Relaxed structures from a DFT study of N on O's site in amorphous In-Ga-Zn oxide (In:Ga:Zn = 2:2:1)

They can include metastable forms and reference structures, such as a clean host or a free molecule. Learned potentials proposed many of the starting structures, and made any amorphous part.

A periodic cell (Ga28In28NO97Zn14, charge +1), relaxed in r2SCAN:
168
Lattice="12.9777 0 0 0 12.9777 0 0 0 12.9777" pbc="T T T"
O 7.718 7.689 0.077
Ga 9.216 10.655 0.106
Ga 6.223 11.215 0.138
O 5.101 5.703 0.158
O 6.04 0.033 0.439
Zn 4.871 3.666 0.384
In 12.836 10.21 0.413
In 3.28 6.735 0.47
Zn 2.105 2.316 0.599
O 9.553 3.661 0.766
In 10.995 5.129 0.771
Ga 9.484 7.723 0.772
O 1.918 10.04 0.906
O 3.172 0.78 1.037
O 4.714 10.43 1.034
O 12.779 12.271 1.136
O 9.211 0.666 1.169
O 7.709 10.916 1.182
O 9.894 9.431 1.355
In 6.48 6.709 1.496
Ga 0.453 7.004 1.539
O 12.416 8.517 1.628
O 9.886 6.432 2.034
O 4.692 7.661 2.033
O 12.59 5.464 2.111
In 7.39 0.104 2.171
O 2.129 7.119 2.193
O 1.705 3.117 2.338
O 4.764 3.355 2.305
In 9.745 2.303 2.358
O 7.188 4.996 2.44
Zn 4.01 0.235 2.58
Ga 4.882 9.422 2.572
Ga 2.05 10.442 2.725
O 11.672 2.862 2.881
Zn 8.2 9.763 2.919
O 7.739 2.14 3.003
Ga 6.438 3.466 3.047
Ga 0.207 3.96 2.955
O 7.544 7.719 3.013
Ga 12.573 12.245 2.983
O 0.309 10.533 3.223
In 11.373 9.38 3.335
O 5.699 0.059 3.389
Ga 3.266 3.27 3.379
O 10.951 11.586 3.446
In 8.692 5.947 3.63
O 3.313 9.406 3.64
O 2.746 11.955 3.551
O 6.166 9.837 3.737
O 8.174 11.813 3.749
In 3.337 7.132 3.843
O 2.817 5.081 3.931
O 0.163 0.611 4.062
O 3.468 1.579 4.164
O 9.554 9.201 4.256
O 9.936 1.221 4.436
Ga 9.716 12.33 4.591
Zn 1.931 0.589 4.716
O 9.298 4.184 4.685
O 0.267 3.983 4.848
In 11.847 1.988 4.86
O 6.185 3.305 4.902
Zn 6.595 11.47 4.862
O 5.051 6.775 5.003
In 6.727 8.077 5.044
O 12.257 8.263 4.993
N 3.339 4.269 5.132
In 5.306 1.213 5.173
In 8.292 2.451 5.328
In 3.473 11.031 5.372
O 8.095 6.574 5.531
Zn 5.172 4.881 5.688
O 2.341 7.321 5.675
O 7.271 0.779 5.905
Ga 0.915 8.391 5.9
Zn 9.206 9.895 6.028
O 5.161 12.147 5.989
Ga 1.813 3.856 6.129
O 7.255 9.847 6.146
O 1.519 10.091 6.193
O 9.825 11.707 6.319
Ga 12.214 4.633 6.356
O 2.283 12.592 6.359
O 11.516 2.968 6.647
O 10.932 5.881 6.571
Ga 11.4 7.667 6.551
In 8.936 5.11 6.697
Zn 3.987 7.539 6.732
O 4.169 9.585 6.692
O 1.507 2.207 6.85
O 12.051 0.044 6.954
O 10.011 8.587 7.246
In 0.549 11.676 7.164
O 4.84 1.63 7.329
O 8.51 3.209 7.34
O 0.808 4.974 7.27
O 5.838 7.675 7.413
O 0.034 7.813 7.47
O 5.696 4.856 7.6
In 6.609 0.315 7.814
In 6.016 9.751 7.841
In 2.945 0.914 7.931
Ga 10.38 12.609 7.929
In 12.614 1.857 8.105
In 2.765 9.786 8.254
O 8.242 6.221 8.478
Ga 6.349 6.331 8.499
O 8.59 12.969 8.529
O 2.892 7.614 8.632
Ga 9.015 7.982 8.62
In 5.299 3.151 8.742
In 1.121 6.485 8.714
O 0.938 10.541 8.906
O 3.399 11.979 8.931
O 10.813 1.187 8.974
O 6.325 11.571 8.955
O 1.126 0.552 9.068
O 7.76 9.225 9.141
In 9.001 2.22 9.172
O 10.507 11.216 9.302
O 6.826 1.89 9.4
O 3.203 2.58 9.54
O 4.515 9.646 9.469
O 12.951 3.054 9.821
In 8.352 11.285 9.889
O 10.171 3.832 10.035
O 9.939 7.376 10.062
Zn 4.123 7.877 10.202
Ga 4.807 11.424 10.187
O 4.98 4.504 10.3
Zn 9.326 5.526 10.251
O 12.711 6.677 10.33
O 6.006 7.095 10.251
In 1.706 11.924 10.287
Zn 1.487 2.043 10.404
O 1.959 5.264 10.352
Ga 3.274 4.044 10.738
O 4.943 0.215 10.9
Ga 11.369 11.008 10.869
Ga 11.543 3.043 10.992
Ga 11.404 7.719 11.095
In 7.211 8.626 11.217
In 6.705 1.113 11.517
O 8.724 2.037 11.45
Ga 0.532 5.483 11.517
Zn 6.135 5.494 11.467
O 8.919 9.819 11.473
O 6.016 10.384 11.517
O 0.004 11.802 11.484
O 7.991 5.095 11.572
O 11.958 9.401 11.599
O 3.25 11.308 11.598
O 8.154 12.502 11.594
O 3.606 8.247 12.049
O 1.227 1.314 12.146
O 11.313 1.446 12.058
O 12.254 4.31 12.219
Ga 9.618 0.561 12.327
O 10.557 11.781 12.424
Zn 4 0.182 12.523
Ga 8.221 3.532 12.473
O 3.117 3.668 12.528
Ga 12.721 0.349 12.58
O 10.74 6.908 12.61
O 6.507 2.873 12.746
Ga 3.397 9.913 12.763
O 1.204 6.517 12.867

A periodic cell (Ga28In28NO97Zn14, charge +1), relaxed in HSE06:
168
Lattice="12.9777 0 0 0 12.9777 0 0 0 12.9777" pbc="T T T"
O 7.704 7.679 0.071
Ga 9.221 10.639 0.103
Ga 6.238 11.217 0.133
O 5.09 5.713 0.162
O 6.058 0.03 0.439
Zn 4.868 3.666 0.392
In 12.848 10.206 0.42
In 3.289 6.761 0.482
Zn 2.109 2.316 0.601
O 9.554 3.667 0.751
In 10.994 5.131 0.755
Ga 9.468 7.707 0.773
O 1.922 10.06 0.914
O 3.195 0.796 1.038
O 4.726 10.428 1.028
O 12.762 12.259 1.131
O 9.202 0.684 1.166
O 7.721 10.921 1.172
O 9.883 9.412 1.346
In 6.475 6.708 1.496
Ga 0.462 7.007 1.545
O 12.436 8.529 1.645
O 9.867 6.404 2.02
O 4.7 7.664 2.038
O 12.59 5.465 2.09
In 7.39 0.117 2.17
O 2.138 7.128 2.198
In 9.732 2.317 2.343
O 1.702 3.127 2.348
O 4.759 3.354 2.313
O 7.161 4.999 2.448
Zn 3.993 0.247 2.605
Ga 4.885 9.425 2.567
Ga 2.053 10.449 2.735
O 11.655 2.882 2.873
Zn 8.216 9.763 2.907
O 7.743 2.153 2.995
Ga 0.203 3.971 2.951
O 7.549 7.704 3.005
Ga 12.575 12.25 2.982
Ga 6.43 3.461 3.055
O 0.313 10.544 3.229
O 5.706 0.096 3.38
Ga 3.264 3.267 3.386
In 11.391 9.39 3.352
O 10.96 11.59 3.457
In 8.679 5.929 3.615
O 3.324 9.416 3.634
O 2.741 11.954 3.571
O 6.186 9.826 3.713
O 8.173 11.833 3.742
In 3.338 7.137 3.847
O 2.834 5.089 3.943
O 0.15 0.624 4.059
O 3.463 1.584 4.187
O 9.571 9.22 4.245
O 9.93 1.228 4.433
Ga 9.715 12.336 4.586
Zn 1.917 0.597 4.744
O 9.276 4.183 4.681
In 11.83 2.008 4.824
O 0.267 3.998 4.84
Zn 6.589 11.457 4.84
O 6.178 3.295 4.902
O 5.05 6.791 5.006
In 6.735 8.067 5.018
O 12.258 8.267 5.006
N 3.324 4.286 5.119
In 5.305 1.203 5.18
In 8.285 2.454 5.33
In 3.46 11.037 5.387
O 8.093 6.566 5.51
Zn 5.163 4.876 5.694
O 2.344 7.343 5.665
O 7.257 0.803 5.928
Ga 0.912 8.391 5.914
O 5.153 12.142 5.948
Zn 9.203 9.89 6.024
Ga 1.81 3.853 6.126
O 7.245 9.815 6.137
O 1.517 10.086 6.205
O 9.809 11.713 6.312
Ga 12.224 4.623 6.362
O 2.279 12.586 6.377
O 11.558 2.945 6.628
O 10.937 5.867 6.563
Ga 11.4 7.653 6.554
In 8.937 5.12 6.681
Zn 3.984 7.558 6.729
O 4.165 9.604 6.709
O 1.52 2.206 6.852
O 12.062 12.965 7
O 10.008 8.57 7.239
In 0.568 11.655 7.188
O 4.84 1.612 7.349
O 8.542 3.224 7.327
O 0.816 4.979 7.268
O 5.818 7.672 7.438
O 0.031 7.792 7.47
O 5.693 4.849 7.609
In 6.622 0.323 7.829
In 6.024 9.738 7.84
In 2.946 0.911 7.94
Ga 10.372 12.591 7.933
In 12.613 1.822 8.097
In 2.784 9.783 8.274
O 8.239 6.228 8.467
Ga 6.348 6.327 8.503
O 8.584 12.951 8.539
O 2.877 7.622 8.647
Ga 9.02 7.982 8.626
In 5.294 3.146 8.744
In 1.122 6.484 8.721
O 10.792 1.191 8.933
O 0.967 10.53 8.918
O 6.324 11.564 8.934
O 3.399 11.981 8.944
O 1.141 0.543 9.074
O 7.765 9.221 9.147
In 9.004 2.227 9.157
O 10.499 11.215 9.32
O 6.836 1.903 9.387
O 3.206 2.576 9.544
O 4.525 9.651 9.473
O 12.931 3.017 9.803
In 8.348 11.284 9.893
O 10.16 3.821 10.042
O 9.969 7.363 10.042
Zn 9.319 5.522 10.241
Zn 4.127 7.887 10.211
Ga 4.816 11.43 10.178
O 4.976 4.505 10.288
O 1.944 5.242 10.347
O 6.01 7.097 10.258
In 1.708 11.918 10.289
Zn 1.478 2.038 10.405
O 12.74 6.707 10.35
Ga 3.277 4.041 10.733
O 4.969 0.206 10.906
Ga 11.366 11.011 10.882
Ga 11.541 3.04 10.986
Ga 11.408 7.723 11.101
In 7.2 8.63 11.22
O 8.719 2.031 11.445
In 6.714 1.115 11.512
Ga 0.541 5.494 11.525
Zn 6.128 5.488 11.468
O 8.902 9.816 11.471
O 6.017 10.382 11.52
O 0.003 11.804 11.475
O 7.987 5.089 11.563
O 11.951 9.407 11.62
O 3.247 11.32 11.603
O 8.15 12.506 11.582
O 11.306 1.437 12.047
O 3.59 8.262 12.059
O 1.206 1.322 12.156
O 12.247 4.324 12.199
Ga 9.609 0.559 12.326
O 10.543 11.781 12.422
Zn 4.021 0.167 12.535
Ga 8.223 3.529 12.457
O 3.126 3.648 12.512
Ga 12.713 0.344 12.576
O 10.736 6.912 12.612
O 6.505 2.878 12.721
Ga 3.398 9.929 12.767
O 1.225 6.505 12.884

A periodic cell (Ga28In28NO97Zn14, net moment 1 μB), relaxed in r2SCAN:
168
Lattice="12.9777 0 0 0 12.9777 0 0 0 12.9777" pbc="T T T"
O 5.227 5.692 0.095
O 7.816 7.788 0.117
Ga 9.251 10.746 0.107
Ga 6.186 11.08 0.238
Zn 4.877 3.675 0.395
In 3.311 6.511 0.444
Zn 2.127 2.426 0.522
O 6.001 12.881 0.471
In 10.906 5.174 0.63
In 12.68 10.118 0.626
O 9.447 3.745 0.69
Ga 9.604 7.856 0.748
O 1.844 9.937 0.901
O 3.33 1.013 1.04
O 4.686 10.226 1.063
O 12.731 12.274 1.138
O 9.08 0.787 1.165
O 10.254 9.562 1.185
O 7.744 10.783 1.202
In 6.522 6.741 1.456
Ga 0.508 6.838 1.576
O 12.544 8.362 1.822
O 12.469 5.367 1.969
O 9.872 6.507 1.967
O 4.638 7.453 2.078
In 7.29 0.155 2.181
O 1.654 3.2 2.232
O 2.167 6.419 2.249
O 4.64 3.589 2.334
In 9.569 2.491 2.382
O 7.162 5.007 2.405
O 11.658 2.584 2.568
Ga 4.721 9.216 2.638
Zn 3.836 0.234 2.653
Ga 2.017 10.318 2.727
Ga 0.033 3.84 2.776
O 7.52 2.149 2.983
O 7.529 7.713 3.042
Zn 8.057 9.765 2.974
Ga 12.578 12.309 3.009
Ga 6.319 3.561 3.09
O 0.256 10.55 3.13
Ga 3.119 3.295 3.343
O 5.587 0.039 3.41
In 11.389 9.378 3.399
O 10.966 11.607 3.516
O 2.809 11.786 3.506
In 8.736 5.882 3.552
O 3.119 9.117 3.606
O 8.094 11.806 3.731
O 6.02 9.755 3.758
In 3.258 6.714 3.929
O 0.188 0.627 4.138
O 9.383 3.936 4.135
O 3.394 1.667 4.209
O 9.517 9.216 4.188
O 9.852 1.203 4.401
O 12.94 3.939 4.61
O 2.853 4.582 4.611
Ga 9.653 12.335 4.576
In 11.748 2.052 4.691
Zn 6.493 11.427 4.804
O 6.11 3.38 4.943
O 5.028 6.669 5.045
In 6.713 7.982 5.05
O 12.271 8.219 4.991
Zn 1.791 1.002 5.119
In 5.267 1.205 5.175
In 8.278 2.481 5.247
In 3.416 11.057 5.396
O 8.099 6.405 5.456
O 2.323 7.234 5.715
O 7.231 0.844 5.892
Zn 5.331 4.919 5.941
Ga 0.927 8.364 5.904
Zn 9.203 9.891 5.982
O 5.156 12.111 6.011
O 7.255 9.767 6.105
Ga 12.263 4.555 6.227
O 1.506 10.071 6.202
O 9.725 11.721 6.315
Ga 2.249 4.036 6.355
O 2.282 12.598 6.416
O 10.904 5.778 6.506
Ga 11.414 7.55 6.526
O 11.596 2.884 6.599
O 1.671 2.275 6.695
O 4.152 9.573 6.69
Zn 3.981 7.517 6.755
In 8.803 5.158 6.913
O 12.027 12.921 7.008
O 0.835 4.989 7.142
O 8.783 3.153 7.183
N 3.92 4.321 7.188
O 10.096 8.617 7.173
In 0.572 11.649 7.241
O 4.846 1.568 7.324
O 5.859 7.662 7.407
O 0.03 7.773 7.461
O 6.573 4.863 7.659
In 6.587 0.329 7.802
In 6.026 9.769 7.812
Ga 10.347 12.59 7.93
In 2.982 0.932 8.018
In 12.579 1.8 8.063
In 2.791 9.766 8.291
O 8.557 0.015 8.531
In 5.309 3.32 8.539
Ga 6.546 6.459 8.565
O 8.439 6.468 8.551
O 2.922 7.593 8.635
In 1.151 6.443 8.657
Ga 9.202 8.202 8.675
O 1.119 0.529 9.001
O 10.779 1.18 8.978
O 0.968 10.49 8.963
O 6.307 11.578 8.954
O 3.396 11.951 8.988
In 8.984 2.247 9.117
O 7.808 9.303 9.135
O 6.793 1.987 9.317
O 10.476 11.201 9.309
O 4.553 9.617 9.48
O 3.163 2.44 9.717
O 12.916 3.017 9.752
In 8.332 11.339 9.913
O 10.142 3.903 9.971
O 10.074 7.535 10.11
O 4.918 4.611 10.157
Zn 4.146 7.85 10.225
Ga 4.821 11.386 10.228
O 1.913 5.207 10.285
Zn 9.424 5.661 10.259
O 12.803 6.781 10.311
O 6.08 7.162 10.269
In 1.713 11.917 10.325
Zn 1.402 1.999 10.429
Ga 3.27 4.026 10.678
O 4.936 0.174 10.922
Ga 11.509 3.074 10.92
Ga 11.376 11.118 10.883
Ga 11.555 7.85 11.108
In 7.282 8.662 11.236
O 12.917 12.04 11.342
In 6.676 1.13 11.424
O 8.683 2.087 11.373
Zn 6.123 5.467 11.367
O 8.001 5.161 11.488
Ga 0.545 5.531 11.487
O 8.962 9.889 11.483
O 6.042 10.367 11.547
O 12.052 9.538 11.643
O 8.128 12.56 11.604
O 3.253 11.255 11.66
O 11.26 1.548 12.068
O 12.21 4.382 12.103
O 3.609 8.133 12.076
O 1.164 1.383 12.213
Ga 9.569 0.664 12.346
Ga 8.164 3.578 12.373
O 10.535 11.917 12.409
O 3.118 3.9 12.531
Zn 4.062 0.14 12.599
Ga 12.642 0.409 12.616
O 6.455 2.876 12.648
O 10.841 7.018 12.59
O 1.219 6.56 12.846
Ga 3.333 9.8 12.779

A periodic cell (Ga28In28NO97Zn14, net moment 1 μB), relaxed in HSE06:
168
Lattice="12.9777 0 0 0 12.9777 0 0 0 12.9777" pbc="T T T"
O 5.196 5.7 0.09
O 7.811 7.774 0.106
Ga 9.261 10.718 0.103
Ga 6.201 11.088 0.236
Zn 4.87 3.679 0.386
Zn 2.131 2.376 0.533
In 3.335 6.596 0.475
O 6.015 12.881 0.492
In 10.918 5.173 0.63
In 12.698 10.11 0.628
O 9.457 3.753 0.675
Ga 9.597 7.835 0.747
O 1.848 9.96 0.916
O 3.28 0.927 1.062
O 4.689 10.249 1.063
O 12.703 12.249 1.132
O 9.075 0.802 1.16
O 10.246 9.534 1.18
O 7.755 10.771 1.186
In 6.528 6.736 1.443
Ga 0.523 6.842 1.583
O 12.562 8.371 1.83
O 12.487 5.369 1.953
O 9.867 6.485 1.961
O 4.672 7.477 2.05
In 7.295 0.176 2.182
O 1.658 3.199 2.237
O 4.646 3.558 2.329
O 2.186 6.463 2.261
In 9.567 2.501 2.366
O 7.146 5.01 2.395
O 11.649 2.604 2.566
Ga 4.729 9.229 2.629
Zn 3.843 0.22 2.684
Ga 0.039 3.844 2.772
Ga 2.023 10.308 2.751
O 7.529 2.157 2.968
O 7.536 7.699 3.033
Zn 8.075 9.771 2.963
Ga 12.579 12.306 3.007
Ga 6.322 3.555 3.081
O 0.266 10.556 3.148
Ga 3.125 3.296 3.344
O 5.606 0.064 3.425
In 11.409 9.384 3.416
In 8.723 5.867 3.535
O 10.976 11.606 3.522
O 2.842 11.749 3.545
O 3.127 9.084 3.575
O 6.04 9.754 3.737
O 8.1 11.826 3.715
In 3.246 6.731 3.954
O 0.182 0.639 4.125
O 9.365 3.93 4.108
O 3.404 1.674 4.219
O 9.533 9.227 4.173
O 9.86 1.209 4.409
O 12.917 3.954 4.6
O 2.854 4.59 4.605
Ga 9.657 12.34 4.567
In 11.747 2.065 4.671
Zn 6.474 11.443 4.757
O 6.12 3.388 4.93
O 5.025 6.697 5.04
In 6.721 7.979 5.019
O 12.275 8.234 5.014
Zn 1.785 1.017 5.123
In 5.274 1.223 5.186
In 8.29 2.491 5.245
O 8.088 6.387 5.435
In 3.414 11.095 5.449
O 2.321 7.259 5.725
O 7.226 0.886 5.907
Zn 5.364 4.942 5.928
Ga 0.923 8.38 5.934
Zn 9.196 9.878 5.975
O 5.173 12.125 6.004
O 7.247 9.726 6.104
Ga 12.281 4.547 6.239
O 1.506 10.081 6.232
O 9.714 11.713 6.298
Ga 2.266 4.041 6.356
O 2.271 12.614 6.432
O 10.917 5.771 6.509
Ga 11.417 7.544 6.537
O 11.64 2.864 6.588
O 1.698 2.287 6.684
O 4.145 9.602 6.714
Zn 3.973 7.545 6.764
In 8.807 5.186 6.912
O 12.019 12.878 7.042
O 0.853 5 7.142
O 8.802 3.188 7.168
N 3.946 4.317 7.172
O 10.089 8.602 7.173
O 4.848 1.558 7.337
In 0.585 11.654 7.271
O 5.831 7.664 7.436
O 0.029 7.759 7.475
O 6.58 4.88 7.665
In 6.584 0.319 7.794
In 6.03 9.76 7.812
Ga 10.32 12.559 7.923
In 2.97 0.956 8.023
In 12.538 1.762 8.078
In 2.796 9.77 8.316
In 5.335 3.325 8.512
O 8.534 12.955 8.521
Ga 6.548 6.471 8.574
O 8.437 6.481 8.55
In 1.155 6.441 8.672
O 2.903 7.608 8.654
Ga 9.208 8.211 8.687
O 10.73 1.167 8.943
O 6.295 11.569 8.94
O 1.103 0.517 8.99
O 0.986 10.493 8.976
O 3.385 11.972 9
In 8.979 2.259 9.097
O 7.805 9.297 9.147
O 6.812 1.992 9.291
O 10.459 11.191 9.322
O 4.55 9.631 9.486
O 3.124 2.42 9.695
O 12.877 2.982 9.746
In 8.318 11.34 9.918
O 10.129 3.895 9.98
O 4.923 4.567 10.147
O 10.116 7.519 10.083
Zn 4.144 7.872 10.236
Ga 4.817 11.404 10.219
O 1.913 5.178 10.283
Zn 9.414 5.66 10.259
O 12.846 6.798 10.343
O 6.074 7.16 10.281
In 1.706 11.925 10.326
Zn 1.373 1.989 10.431
Ga 3.273 3.989 10.663
O 4.959 0.174 10.94
Ga 11.496 3.077 10.932
Ga 11.365 11.109 10.888
Ga 11.565 7.842 11.116
In 7.259 8.67 11.243
O 12.907 12.03 11.331
In 6.683 1.151 11.4
O 8.68 2.089 11.363
Zn 6.105 5.452 11.364
O 7.988 5.156 11.481
Ga 0.572 5.527 11.502
O 8.937 9.885 11.477
O 6.033 10.368 11.554
O 8.111 12.576 11.585
O 12.038 9.535 11.663
O 3.24 11.277 11.656
O 11.246 1.535 12.059
O 12.211 4.393 12.094
O 3.592 8.175 12.083
O 1.132 1.37 12.214
Ga 9.551 0.66 12.341
Ga 8.17 3.578 12.363
O 10.512 11.912 12.398
O 3.132 3.785 12.493
Zn 4.081 0.123 12.618
Ga 12.621 0.39 12.609
O 6.459 2.884 12.628
O 10.831 7.005 12.585
Ga 3.332 9.841 12.788
O 1.257 6.537 12.867

A periodic cell (Ga28In28NO97Zn14, charge -1), relaxed in r2SCAN:
168
Lattice="12.9777 0 0 0 12.9777 0 0 0 12.9777" pbc="T T T"
O 5.219 5.707 0.104
O 7.829 7.806 0.121
Ga 9.252 10.751 0.1
Ga 6.193 11.112 0.218
Zn 4.888 3.698 0.382
Zn 2.133 2.377 0.536
In 3.344 6.597 0.507
O 6.009 12.911 0.464
In 12.665 10.117 0.645
O 9.473 3.748 0.675
In 10.917 5.193 0.653
Ga 9.611 7.87 0.765
O 1.835 9.951 0.914
O 3.241 0.892 1.045
O 9.097 0.781 1.149
O 4.675 10.307 1.069
O 12.709 12.279 1.126
O 10.277 9.58 1.166
O 7.747 10.801 1.194
In 6.538 6.76 1.469
Ga 0.543 6.847 1.638
O 12.55 8.362 1.852
O 12.492 5.373 1.981
O 9.889 6.523 1.984
O 4.678 7.542 2.003
In 7.307 0.157 2.165
O 1.676 3.207 2.229
O 4.662 3.567 2.321
O 2.205 6.47 2.319
In 9.585 2.49 2.361
O 7.203 5.012 2.372
O 11.676 2.57 2.538
Ga 4.728 9.27 2.632
Zn 3.858 0.222 2.66
Ga 2.028 10.312 2.747
Ga 0.048 3.83 2.764
O 7.541 2.152 2.95
O 7.553 7.735 3.049
Zn 8.061 9.764 2.994
Ga 12.59 12.33 3.003
Ga 6.347 3.571 3.056
O 0.268 10.569 3.129
Ga 3.137 3.323 3.349
O 5.613 0.041 3.405
In 11.439 9.38 3.452
O 10.991 11.619 3.538
O 2.846 11.764 3.523
In 8.741 5.902 3.567
O 3.127 9.094 3.594
O 8.104 11.802 3.729
O 6.03 9.779 3.76
In 3.298 6.754 4.019
O 0.215 0.642 4.136
O 9.395 3.94 4.11
O 3.418 1.673 4.177
O 9.554 9.227 4.185
O 9.866 1.2 4.393
O 12.906 3.94 4.587
O 2.868 4.595 4.62
Ga 9.659 12.331 4.582
In 11.756 2.056 4.676
O 5.189 6.507 4.79
Zn 6.479 11.457 4.787
O 6.15 3.362 4.908
O 12.326 8.183 5.015
Zn 1.812 1.072 5.128
In 6.657 7.951 5.065
In 5.291 1.244 5.157
In 8.303 2.491 5.238
In 3.429 11.104 5.432
O 8.163 6.449 5.475
O 2.415 7.236 5.828
O 7.252 0.87 5.892
Zn 5.346 4.873 5.883
Ga 0.983 8.325 5.952
Zn 9.188 9.861 5.981
O 5.183 12.183 6.016
O 7.251 9.703 6.122
Ga 12.315 4.534 6.239
O 1.486 10.066 6.178
O 9.704 11.7 6.314
Ga 2.402 4.094 6.437
O 2.257 12.626 6.404
O 10.947 5.759 6.533
Ga 11.448 7.533 6.549
O 11.652 2.856 6.598
O 1.795 2.331 6.691
O 4.159 9.659 6.691
In 8.834 5.169 6.921
O 12.004 12.894 7.028
O 8.866 3.156 7.156
O 0.862 4.973 7.16
Zn 3.864 6.755 7.186
O 10.137 8.627 7.18
In 0.573 11.64 7.226
O 4.838 1.64 7.298
N 3.934 4.75 7.279
O 5.725 7.588 7.396
O 0.055 7.75 7.502
O 6.672 4.848 7.662
In 6.547 0.347 7.789
In 5.971 9.718 7.796
Ga 10.311 12.572 7.929
In 2.986 0.95 8.009
In 12.536 1.767 8.099
In 2.788 9.674 8.234
O 8.522 0.01 8.515
In 5.242 3.43 8.455
Ga 6.568 6.463 8.539
O 8.457 6.506 8.548
In 1.116 6.372 8.714
Ga 9.22 8.235 8.676
O 2.853 7.574 8.781
O 0.995 10.473 8.934
O 6.283 11.568 8.927
O 1.104 0.538 8.986
O 10.733 1.163 8.985
O 3.395 11.994 8.978
In 8.954 2.263 9.098
O 7.789 9.293 9.128
O 6.767 2.029 9.279
O 10.445 11.184 9.305
O 4.525 9.618 9.485
O 3.136 2.46 9.67
O 12.888 3.017 9.755
In 8.286 11.346 9.9
O 10.135 3.921 9.971
O 10.098 7.555 10.105
O 4.959 4.541 10.224
Ga 4.801 11.399 10.195
O 1.907 5.166 10.346
Zn 9.426 5.683 10.258
O 6.082 7.159 10.262
Zn 4.153 7.875 10.28
In 1.709 11.907 10.289
Zn 1.394 2.01 10.417
O 12.811 6.759 10.375
Ga 3.289 3.998 10.697
O 4.938 0.18 10.921
Ga 11.494 3.094 10.934
Ga 11.359 11.119 10.873
Ga 11.564 7.856 11.127
In 7.278 8.664 11.235
O 12.903 12.053 11.303
In 6.663 1.183 11.373
O 8.678 2.114 11.355
Zn 6.135 5.48 11.378
O 8.018 5.197 11.51
O 8.947 9.906 11.472
O 6.04 10.374 11.538
Ga 0.57 5.522 11.561
O 12.055 9.549 11.648
O 3.239 11.272 11.642
O 8.104 12.592 11.575
O 11.243 1.552 12.055
O 12.212 4.379 12.136
O 3.611 8.18 12.109
O 1.134 1.402 12.199
Ga 9.55 0.673 12.319
Ga 8.175 3.6 12.372
O 10.52 11.928 12.387
O 3.135 3.8 12.532
Zn 4.066 0.137 12.593
Ga 12.627 0.408 12.594
O 10.838 7.028 12.602
O 6.476 2.891 12.662
Ga 3.326 9.851 12.793
O 1.255 6.558 12.906
